LiPF4 (P-43m)

LiPF4 was derived from LiBF4 (P-43m; itself a randomly generated crystal) by replacing B by P.

Method
Structure relaxed by PBEsol in the program VASP. Also run on that structure: G0W0@PBE (ABINIT). Relaxed separately: the machine-learned potential PET-MAD-S 1.6.

Computing times, on virtual CPUs of a shared server
Method | k-points | One run
PBEsol (VASP) | 7×7×7 | not given
rSCAN (VASP) | 7×7×7 | not given
HSE06@PBE (GPAW) | 4×4×4 | 45 s on 2 CPUs
G0W0@PBE (ABINIT) | 3×3×3 | not given
PET-MAD-S 1.6 | n/a | under 1 s on 1 CPU
One run is the wall time to compute the 6-atom cell from scratch, at fixed geometry with those k-points, plus any analysis of its bands, orbitals and charges, which differs between methods.

A machine-learned potential finds that this structure, once disturbed, distorts and gains at least 349 meV per atom. The G0W0@PBE k-mesh misses a band edge, which was reached by a step of 0.14 eV along the PBEsol bands. The formation energy's elemental references include orthorhombic P.

Properties
Band gap (eV): PBEsol gives 3.28, G0W0@PBE gives 6.28
Formation energy (eV/atom): PBEsol gives −2.075, PET-MAD-S 1.6 gives −2.172
Volume per atom (Å³): PBEsol gives 13.48, PET-MAD-S 1.6 gives 13.25
Harmonic-mean hole mass (m_e): PBEsol gives 5.39
Long-wavelength refractive index: PBEsol gives 1.58

In PBEsol the gap is indirect; the valence edge is mainly F p and P s; the conduction edge is mainly P p and F p.

Stability
At 0 K, PBEsol finds it unstable, with imaginary vibration at the zone centre (down to 230i cm⁻¹).

Structure
data_LiPF4
_symmetry_space_group_name_H-M 'P-43m'
_symmetry_Int_Tables_number 215
_cell_length_a 4.324
_cell_length_b 4.324
_cell_length_c 4.324
_cell_angle_alpha 90
_cell_angle_beta 90
_cell_angle_gamma 90
loop_
_atom_site_label
_atom_site_fract_x
_atom_site_fract_y
_atom_site_fract_z
Li1 0.5 0.5 0.5
P1 0 0 0
F1 0.2453 0.2453 0.2453

Li has 4 F at 1.91 Å; P has 4 F at 1.84 Å.